Relaxed structures from a DFT study of randomly placed interstitial C atoms in W (Im-3m); 12.0 per 100 lattice sites

They can include metastable forms, forms that only their symmetry keeps from distorting, and reference structures, such as a clean host or a free molecule. Many lattices were held, and may come from another functional. Learned potentials proposed many of the starting structures, and made any amorphous part.

A periodic cell (24 C and 200 W atoms), relaxed in PBEsol with the lattice free:
224
Lattice="-3.1513 -6.4488 -12.9752 3.1472 -12.9209 6.5002 -14.1574 -1.6193 4.8637" pbc="T T T"
W -4.744 -8.087 -11.321
C -3.245 -6.614 -11.307
W -6.318 -9.679 -9.705
W -3.188 -9.681 -9.684
W -6.33 -6.515 -9.641
W -3.176 -6.498 -9.333
W -1.622 -11.279 -8.169
W -1.536 -14.512 -8.119
W -7.88 -11.242 -8.126
W -4.687 -11.247 -8.092
W -14.087 -8.087 -8.104
W -7.896 -8.069 -8.101
W -11.057 -8.034 -8.077
W -4.759 -8.117 -8.048
W -4.801 -4.93 -7.978
W -3.126 -16.142 -6.824
W -9.492 -12.856 -6.614
W -12.649 -10.01 -6.576
W -9.437 -9.667 -6.559
W -6.115 -16.165 -6.512
W -12.554 -12.925 -6.473
W -3.11 -12.878 -6.482
W -6.185 -12.834 -6.527
W -15.793 -9.79 -6.47
W -6.289 -9.683 -6.524
W -3.137 -9.693 -6.487
C -12.595 -8.046 -6.487
W -9.453 -6.458 -6.468
W -6.343 -6.497 -6.434
W -3.189 -6.444 -6.41
W -7.749 -14.535 -5.424
C -10.98 -12.95 -5.063
W -7.829 -11.293 -4.989
W -1.553 -8.064 -4.958
C -3.079 -16.188 -4.856
W -11.196 -14.91 -4.919
W -4.593 -14.568 -4.896
W -1.593 -14.604 -4.899
W -14.213 -14.508 -4.875
W -4.681 -11.32 -4.921
W -11.017 -10.984 -4.887
W -14.08 -8.104 -4.877
W -11.047 -8.055 -4.948
W -7.862 -8.144 -4.924
W -4.726 -8.08 -4.907
W -1.611 -4.754 -4.897
W -1.621 -17.875 -4.754
W -7.73 -17.784 -4.779
W -4.629 -17.768 -4.805
W -14.19 -11.298 -4.847
W -1.587 -11.287 -4.832
W -4.844 -4.885 -4.8
W -7.929 -4.827 -4.796
W -9.397 -13.04 -3.692
W -9.332 -16.138 -3.581
C -7.791 -14.55 -3.511
W -12.502 -12.917 -3.426
W -6.274 -9.776 -3.404
W -6.291 -12.966 -3.346
W -9.439 -9.803 -3.308
W -3.156 -9.628 -3.337
W -12.478 -6.47 -3.299
W -3.168 -6.419 -3.349
W -3.207 -3.159 -3.278
W -6.286 -19.376 -3.173
W -9.428 -19.324 -3.2
W -12.703 -16.207 -3.208
W 0.014 -16.227 -3.237
W -6.29 -16.095 -3.233
W -3.128 -12.916 -3.236
W -15.686 -9.705 -3.169
W -12.618 -9.7 -3.195
W -9.365 -6.811 -3.211
W -6.33 -6.513 -3.238
W -15.756 -6.392 -3.166
C -9.376 -4.809 -3.216
W -6.317 -3.132 -3.209
W -0.095 -12.922 -3.116
W -3.251 -16.278 -2.901
W -4.723 -11.325 -1.802
W -4.707 -8.09 -1.765
W -1.615 -14.866 -1.656
W -11.049 -14.501 -1.668
W -14.172 -14.207 -1.7
W -7.919 -11.485 -1.723
W -1.569 -10.892 -1.665
W -7.883 -8.495 -1.738
W -1.486 -7.929 -1.74
W -14.122 -7.718 -1.692
C 0.017 -6.386 -1.653
W -13.726 -4.852 -1.65
W -10.844 -4.867 -1.66
W -4.738 -4.774 -1.685
W -1.541 -4.828 -1.709
W -7.817 -4.542 -1.685
W -1.587 -1.701 -1.666
W -7.886 -17.657 -1.606
C -14.276 -16.179 -1.624
C -9.582 -16.136 -1.571
W -8.196 -14.545 -1.616
W -4.791 -14.521 -1.607
C -9.523 -12.927 -1.646
C -1.648 -12.876 -1.632
W -14.077 -11.626 -1.623
W -10.976 -11.407 -1.642
C -14.147 -9.677 -1.643
W -10.986 -8.147 -1.647
C -7.81 -6.522 -1.63
C -15.724 -4.869 -1.624
W -14.018 -18.132 -1.472
W -4.818 -17.817 -1.507
W -11.023 -17.682 -1.549
W -6.253 -9.786 -0.388
W -3.195 -6.435 -0.376
W -12.769 -15.827 -0.069
W -3.21 -12.83 -0.14
W -12.578 -9.676 -0.111
W -3.161 -9.578 -0.099
W -9.317 -6.578 -0.053
W -6.29 -6.46 -0.119
W -9.388 -19.007 0.049
W -0.172 -13.008 -0.036
W -6.345 -12.921 -0.018
W -9.431 -9.735 -0.022
W -0.037 -9.609 0
W -12.428 -6.444 -0.01
W -0.038 -3.259 -0.006
W -3.158 -3.247 -0.032
W -12.638 -19.81 0.078
C -12.524 -17.808 0.081
W -3.324 -16.189 0.087
W -6.335 -16.065 0.055
W -9.388 -3.552 0.107
W -6.252 -3.223 0.053
W -0.391 -16.113 0.237
W -12.499 -12.868 0.18
C -7.816 -14.482 0.283
W -0.029 -6.398 0.333
W -9.277 -16.073 0.434
W -9.424 -12.942 0.405
W -14.136 -8.031 1.233
W -4.775 -11.185 1.293
W -11.071 -17.809 1.645
W -4.798 -14.416 1.636
W -14.129 -11.226 1.562
W -1.646 -11.218 1.566
C -6.277 -9.594 1.596
W -7.79 -8.095 1.64
W -10.955 -7.996 1.58
W -4.73 -8.037 1.575
W -1.656 -8.025 1.647
C -3.173 -6.457 1.588
W -14.103 -4.85 1.594
W -10.958 -4.893 1.647
W -7.771 -4.896 1.638
W -4.681 -4.889 1.607
C -0.089 -14.474 1.659
W -2.048 -14.404 1.667
W -7.829 -11.162 1.684
W -11.018 -10.912 1.657
W -1.647 -4.831 1.661
W -7.859 -1.607 1.675
W -4.701 -1.647 1.672
W -7.743 -17.774 1.767
W -11.119 -14.885 1.777
C -11.022 -12.901 1.767
W -7.793 -14.323 2.201
W -12.616 -12.906 3.173
W 0.011 -12.936 3.171
C 1.552 -11.359 3.208
W 0.021 -9.797 3.154
W -12.646 -6.459 3.19
W -6.271 -6.453 3.246
W -9.4 -6.443 3.199
W -12.534 -3.306 3.176
W -9.409 -3.27 3.248
W -6.282 -3.221 3.245
W -3.175 -12.776 3.336
C -4.676 -11.203 3.28
W -3.129 -9.707 3.266
W -12.602 -9.568 3.335
W -9.475 -9.604 3.343
W -0.011 -6.463 3.315
W -12.635 -16.263 3.375
W -9.312 -16.12 3.385
W -6.18 -15.739 3.432
W -9.483 -12.85 3.357
W -6.197 -12.687 3.436
W -6.222 -9.716 3.574
W -3.136 -6.433 3.555
W -14.085 -1.808 4.556
W -1.514 -8.07 4.819
W -7.902 -8.031 4.848
W -4.693 -8.043 4.82
W -11.066 -4.816 4.801
W -7.847 -4.836 4.779
W -10.933 -14.616 4.853
W -1.601 -14.508 4.904
W -11.06 -11.588 4.88
W -1.536 -11.35 4.879
C -11.097 -9.62 4.874
W -11.039 -7.664 4.89
W -7.955 -11.291 4.952
W -7.787 -14.459 5.129
W -4.695 -14.38 5.094
W 1.576 -11.428 5.18
W -4.583 -11.257 5.27
W -12.681 -13.055 6.103
W -12.283 -16.255 6.389
W -9.593 -9.743 6.421
W -0.005 -13.029 6.51
W -9.461 -12.944 6.546
W -12.594 -9.681 6.509
W -6.385 -9.664 6.459
W -9.31 -16.159 6.566
C -6.231 -14.505 6.633
W -3.041 -12.931 6.62
W -6.337 -12.544 6.641
W -12.629 -6.404 6.553
W -11.037 -14.536 8.058
W -11.093 -11.417 8.112
W -7.803 -14.551 8.166
W -7.983 -11.352 8.21
W -9.404 -13.007 9.734

A periodic cell (24 C and 200 W atoms), relaxed in PBEsol with the lattice free:
224
Lattice="-0.0087 -6.4163 -12.6774 -12.9771 -6.4292 3.1669 -6.4796 12.8354 -6.3445" pbc="T T T"
W -8.055 4.814 -17.407
W -6.538 6.472 -15.86
C -11.389 3.126 -15.803
W -13.372 3.177 -15.843
W -9.401 3.229 -15.762
W -6.422 3.189 -15.811
C -10.028 -1.701 -14.291
W -8.094 -1.726 -14.339
W -17.927 -1.597 -14.288
W -14.827 -1.582 -14.317
W -11.947 -1.633 -14.251
W -14.781 1.608 -14.25
W -11.449 1.569 -14.308
W -11.379 4.657 -14.267
C -6.178 -1.816 -14.243
W -4.908 1.157 -14.231
W -8.165 1.38 -14.205
C -4.907 3.131 -14.245
W -8.077 4.854 -14.205
W -5.02 5.112 -14.18
W -4.302 -1.637 -14.046
W -17.784 1.742 -13.953
W -6.496 2.781 -12.784
W -12.979 -6.264 -12.678
W -9.372 -3.268 -12.686
W -16.429 -3.176 -12.655
C -11.409 -3.197 -12.7
W -6.503 -0.274 -12.662
W -9.73 -0.206 -12.734
W -16.335 -0.037 -12.659
W -9.651 3.016 -12.738
C -6.568 4.764 -12.66
W -9.805 6.307 -12.669
W -6.603 6.749 -12.665
W -3.135 -6.452 -12.588
W -6.301 -3.28 -12.638
W -13.428 -3.238 -12.604
W -13.165 0.011 -12.615
W -13.108 3.045 -12.634
W -3.066 -3.261 -12.545
W -3.092 0.008 -12.503
W -6.393 -6.411 -12.291
W -16.244 3.338 -12.29
W -11.295 -7.917 -11.177
W -11.36 -1.7 -11.151
W -8.122 4.667 -11.165
W -5.018 4.812 -11.198
W -8.234 8.005 -11.169
W -8.127 -8.006 -11.113
W -14.953 -4.792 -11.064
C -12.979 -4.799 -11.084
W -1.557 -4.809 -11.061
W -10.989 -4.741 -11.142
W -11.048 1.377 -11.144
W -8.134 1.443 -11.056
W -5.187 1.431 -11.055
C -13.018 1.529 -11.073
C -3.22 1.628 -11.097
W -11.372 4.175 -11.117
C -11.361 6.056 -11.109
W -4.788 -8.12 -10.971
W -14.4 -7.926 -11.04
W -7.982 -4.821 -10.989
W -4.738 -4.843 -10.999
W -8.048 -1.685 -11.004
W -4.777 -1.681 -11.02
W -14.778 -1.599 -11.048
W -14.991 1.541 -10.998
W -17.939 1.695 -11.027
W -14.575 4.821 -10.997
W -9.884 -9.694 -9.877
C -11.409 -11.248 -9.577
W -12.851 -6.35 -9.563
W -12.969 -3.21 -9.58
W -13.011 -0.045 -9.554
W -9.81 6.208 -9.561
W -6.598 6.319 -9.612
W -12.938 -12.747 -9.519
W -12.913 -9.621 -9.536
W -9.679 -6.411 -9.483
W -3.219 -6.44 -9.451
W -16.373 -3.276 -9.484
W -6.401 -3.252 -9.452
W -3.194 -3.209 -9.486
W -9.703 -0.122 -9.495
W -6.488 -0.112 -9.474
W -16.317 -0.034 -9.453
W -3.173 0.047 -9.534
W -13.071 3.046 -9.496
W -9.694 3.071 -9.459
W -6.581 3.11 -9.549
W -12.889 6.299 -9.515
W -6.491 9.272 -9.548
W -6.463 -6.465 -9.382
W -9.642 -3.231 -9.446
W -16.282 3.264 -9.383
W -4.969 4.808 -8.333
W -8.208 7.875 -8.261
W -1.685 -4.779 -7.952
W -11.347 -1.651 -7.987
W -14.631 -1.614 -7.972
W -4.761 -1.565 -7.974
W -1.615 -1.594 -7.952
W -11.386 1.549 -7.997
W -4.8 1.691 -8.015
W -8.173 4.731 -7.961
W -11.273 8.079 -7.968
C -9.763 -9.592 -7.914
W -8.195 -8.064 -7.871
W -14.471 -8.035 -7.894
W -11.279 -8.017 -7.922
W -4.823 -4.866 -7.908
W -14.218 -4.774 -7.885
W -11.244 -4.812 -7.906
W -8.011 -4.84 -7.854
W -8.1 1.544 -7.895
W -17.859 1.596 -7.939
W -14.705 1.558 -7.945
W -14.575 4.811 -7.877
W -4.917 7.982 -7.939
W -8.056 -1.607 -7.83
W -11.41 4.733 -7.846
W -17.843 4.821 -7.841
W -16.22 -3.251 -6.475
W -3.081 0.122 -6.456
W -6.116 0.17 -6.479
W -16.181 6.473 -6.464
W -6.318 -3.152 -6.366
W -3.203 -3.154 -6.362
W -12.96 -3.073 -6.352
W -16.301 0.024 -6.421
W -13.073 -0.041 -6.39
C -8.078 -0.024 -6.353
W -10.045 0.059 -6.422
W -13.051 2.84 -6.366
W -6.462 3.276 -6.364
W -3.339 3.348 -6.384
C -4.95 4.862 -6.374
W -6.568 6.354 -6.358
W -12.935 6.784 -6.411
W -12.997 -9.581 -6.287
W -12.925 -6.46 -6.349
W -6.448 -6.541 -6.286
W -9.696 -3.296 -6.333
W -0.03 -3.19 -6.327
W -16.252 3.178 -6.314
W -9.781 3.212 -6.333
C -19.405 4.802 -6.305
C -13.035 4.814 -6.35
W -9.709 6.416 -6.319
C -8.104 7.975 -6.319
W -6.528 9.526 -6.296
W -9.627 9.57 -6.317
W -9.679 -6.364 -6.239
C -4.663 -2.939 -4.862
W -8.153 1.622 -4.876
W -14.651 8.041 -4.886
C -9.707 -4.829 -4.765
W -14.602 -4.699 -4.767
W -8.056 -1.587 -4.821
W -14.987 -1.534 -4.831
W -11.033 -1.532 -4.785
C -13.008 -1.411 -4.845
W -4.633 -1.04 -4.831
W -14.735 1.588 -4.762
W -8.194 4.743 -4.753
W -17.869 4.775 -4.813
W -14.638 4.821 -4.832
W -11.498 4.812 -4.823
W -11.381 -7.975 -4.68
W -4.82 -4.858 -4.746
W -11.713 -4.8 -4.743
W -7.713 -4.683 -4.662
W -1.508 -1.651 -4.698
W -11.384 1.633 -4.738
W -4.665 1.794 -4.661
W -11.352 8.04 -4.675
W -4.934 7.997 -4.715
W -4.892 4.809 -4.43
W -8.101 7.884 -4.38
W -6.525 0.124 -3.535
W -9.954 -3.281 -3.252
W -16.34 6.449 -3.266
W -13.009 -6.681 -3.151
W -9.707 -6.356 -3.189
C -13.12 -4.698 -3.171
W -3.193 -3.183 -3.195
C -7.981 -3.1 -3.177
W -6.014 -2.946 -3.248
W -13.028 -2.73 -3.242
W -16.39 0.017 -3.184
W -13.007 0.123 -3.228
W -9.721 0.1 -3.168
W -16.344 3.218 -3.184
W -13.161 3.175 -3.224
W -9.817 3.209 -3.159
W -6.499 3.156 -3.181
W -2.968 3.603 -3.177
W -13.152 6.454 -3.21
W -3.028 -0.268 -3.053
C -3.22 1.672 -3.118
W -9.905 6.263 -3.144
W -6.505 6.272 -3.11
W -14.617 -4.667 -1.66
W -11.482 -4.746 -1.728
W -8.053 -4.695 -1.679
W -7.96 -1.545 -1.669
W -11.281 -1.45 -1.628
W -14.565 -1.407 -1.631
C -6.345 0.018 -1.583
W -7.986 1.52 -1.605
W -4.747 1.52 -1.569
W -14.715 1.653 -1.642
W -11.367 1.691 -1.556
W -1.608 1.7 -1.599
W -1.477 -1.661 -1.537
W -4.762 -1.518 -1.448
W -9.678 -3.101 -0.186
W -13.065 -6.08 -0.07
W -12.933 -2.961 -0.098
W -16.183 0.079 -0.067
W -6.415 -3.121 0.007
W -9.629 0.034 -0.027
W -11.346 -4.715 1.124

A periodic cell (24 C and 200 W atoms), relaxed in PBEsol with the lattice free:
224
Lattice="-0.009 12.9832 6.2965 0.0041 6.4865 -12.5835 -16.1619 0.0069 0.0088" pbc="T T T"
W -9.652 6.492 -12.534
W -3.144 6.458 -12.514
W -11.392 8.012 -11.349
W -14.469 7.979 -11.062
C -1.59 6.421 -10.962
W -4.872 7.76 -10.998
W -8.062 8.105 -10.975
W -1.54 8.371 -11.048
C -3.103 11.466 -9.641
W -16.138 6.387 -9.468
W -3.134 9.478 -9.496
W -6.401 9.788 -9.487
W -3.212 6.346 -9.426
W -12.895 6.423 -9.413
C -11.331 8.052 -9.386
W -12.991 9.569 -9.427
W -9.797 9.617 -9.366
W -16.104 9.704 -9.396
W -6.469 6.511 -9.338
W -9.734 6.565 -9.34
W -1.548 14.766 -8.253
W -1.578 11.72 -8.133
C -4.757 6.518 -7.874
W -1.53 7.735 -7.87
W -4.772 8.476 -7.868
C -1.501 9.735 -7.912
C -9.999 11.331 -7.942
W -8.079 11.292 -7.865
C -6.169 11.423 -7.899
W -4.285 11.526 -7.886
W -14.552 14.559 -7.869
W -8.136 14.59 -7.879
W -11.257 14.662 -7.913
W -4.904 14.719 -7.883
C -9.677 16.045 -7.86
W -1.572 4.722 -7.805
W -14.519 4.812 -7.831
W -11.316 4.856 -7.788
W -14.587 8.007 -7.838
W -8.078 8.173 -7.808
W -11.891 11.279 -7.786
W -14.669 11.492 -7.825
W -5.033 4.594 -7.718
W -8.067 4.898 -7.747
W -11.469 8.069 -7.433
W -3.16 6.321 -6.367
W -3.004 9.79 -6.365
W -0.061 9.757 -6.352
W -16.126 6.36 -6.271
W -6.27 6.865 -6.316
W -9.834 9.758 -6.267
W -6.29 9.908 -6.282
W -9.649 12.884 -6.326
C -14.634 12.981 -6.304
W -6.407 12.985 -6.316
W -0.461 13.059 -6.268
C -1.768 14.695 -6.285
W -12.954 16.122 -6.272
W -0.098 16.135 -6.341
W -3.251 16.19 -6.289
W -6.466 16.282 -6.309
W -12.952 18.998 -6.332
W -6.495 19.409 -6.312
W -16.13 3.234 -6.227
W -9.707 3.243 -6.211
W -3.19 3.225 -6.175
C -6.523 4.902 -6.199
W -13.033 6.368 -6.219
W -9.767 6.479 -6.218
W -13.182 9.737 -6.196
W -12.655 13.165 -6.159
W -3.291 13.174 -6.192
W -0.083 19.365 -6.221
W -9.552 16.26 -5.891
W -4.281 8.042 -4.829
W -1.447 7.987 -4.772
W -8.102 8.116 -4.776
W -14.865 14.522 -4.753
W -14.567 4.815 -4.663
W -11.348 4.833 -4.669
W -4.884 4.812 -4.684
W -1.586 4.799 -4.662
W -8.076 4.883 -4.693
W -14.659 8.079 -4.685
C -10.034 8.112 -4.734
C -6.17 8.245 -4.703
W -8.04 11.343 -4.742
W -14.705 11.446 -4.735
W -11.338 11.375 -4.679
W -4.703 11.4 -4.711
W -7.98 14.543 -4.71
W -4.931 14.663 -4.693
W -1.63 17.466 -4.676
W -14.583 17.729 -4.69
W -4.897 17.76 -4.67
W -1.66 11.365 -4.612
W -10.914 14.58 -4.59
C -12.902 14.67 -4.642
W -11.272 17.831 -4.635
W -8.057 17.927 -4.591
W -11.923 8.153 -4.501
W -1.673 14.632 -4.304
W -9.746 6.527 -3.154
W -6.432 6.52 -3.177
W -9.708 9.693 -3.228
W -6.485 9.689 -3.21
W -0.016 9.717 -3.163
W -6.558 16.228 -3.157
W -12.92 3.223 -3.135
W -6.472 3.216 -3.067
W -3.248 3.224 -3.077
W -0.005 3.211 -3.119
W -9.687 3.269 -3.099
W -3.171 6.335 -3.141
W -16.15 6.448 -3.137
W -3.059 9.362 -3.145
W -13.031 10.014 -3.064
C -3.229 11.337 -3.146
W -9.548 12.934 -3.139
W -6.44 12.963 -3.117
W -0.107 13.007 -3.073
W -12.907 13.053 -3.117
W -12.91 16.184 -3.131
W -3.308 16.282 -3.069
W -13.006 6.354 -3.05
W -3.427 13.296 -2.983
W -16.126 16.215 -3.036
W -9.664 16.288 -2.974
W -4.781 10.993 -1.687
W -14.48 1.545 -1.585
W -11.297 1.616 -1.606
W -1.64 1.608 -1.569
W -11.266 4.857 -1.578
W -8.065 4.87 -1.575
W -4.858 4.867 -1.569
W -4.828 8.026 -1.617
W -11.334 8.144 -1.575
W -8.088 8.09 -1.618
W -1.553 8.093 -1.614
W -14.509 8.169 -1.633
W -7.981 11.327 -1.594
W -10.955 11.393 -1.593
W -1.732 11.378 -1.587
W -14.92 11.475 -1.572
W -8.081 1.609 -1.537
W -4.839 1.598 -1.532
W -1.59 4.835 -1.511
W -14.621 4.873 -1.55
C -12.933 11.511 -1.535
C -4.932 12.949 -1.487
W -14.568 14.63 -1.527
W -11.237 14.644 -1.534
W -8.088 14.595 -1.55
W -4.935 14.913 -1.475
W -1.657 14.65 -1.426
C -12.983 1.517 -0.097
W -12.973 3.52 -0.053
W -3.21 6.572 -0.071
W -16.134 6.835 -0.064
W -9.616 9.725 -0.132
W -16.086 2.908 -0.044
W -9.626 3.228 0.01
W -3.323 3.237 0.02
C -16.146 4.87 0
W -12.802 6.517 -0.006
W -9.721 6.472 0.02
W -6.492 6.501 -0.038
W -6.474 9.709 -0.043
W -3.212 9.73 -0.019
W -16.147 9.831 0.011
W -13.032 9.907 -0.037
W -6.441 12.918 0.003
W -9.64 13.019 0.01
W -3.313 13.01 0.019
W -12.888 13.051 -0.034
W -0.11 13.092 0.015
W -12.921 16.196 0.023
W -6.423 3.251 0.058
W -6.616 15.895 0.184
W -1.618 8.221 1.433
W -1.549 4.984 1.499
W -14.437 7.86 1.516
W -8.047 8.093 1.518
W -4.921 8.261 1.489
W -11.356 8.46 1.46
C -14.548 9.835 1.5
W -8.04 11.399 1.519
W -1.65 11.444 1.523
W -11.271 11.489 1.531
W -14.601 11.807 1.548
C -4.854 3.258 1.57
W -11.338 4.496 1.598
W -14.623 4.817 1.556
W -8.081 4.872 1.578
W -4.766 5.245 1.561
C -11.29 6.477 1.566
W -4.85 11.379 1.55
W -11.309 14.649 1.593
W -1.643 14.638 1.633
W -14.543 14.699 1.613
W -8.153 14.554 1.683
W -4.864 14.594 1.661
W -9.623 9.773 2.746
W -16.098 6.595 3.035
W -3.278 6.972 3.015
W -16.126 9.828 2.996
W -3.229 9.877 3.043
W -9.768 6.411 3.097
W -12.889 6.496 3.089
W -13.048 9.784 3.093
W -6.467 9.799 3.14
W -9.713 13.02 3.14
W -3.227 13.05 3.134
W -6.481 6.541 3.172
W -12.883 12.939 3.168
W -6.47 12.942 3.201
W -0.083 13.059 3.151
C -12.962 11.229 4.605
W -11.016 11.211 4.719
W -8.387 11.303 4.724
W -14.925 11.352 4.705
C -6.457 11.368 4.718
W -4.512 11.402 4.719
W -1.645 11.376 4.671
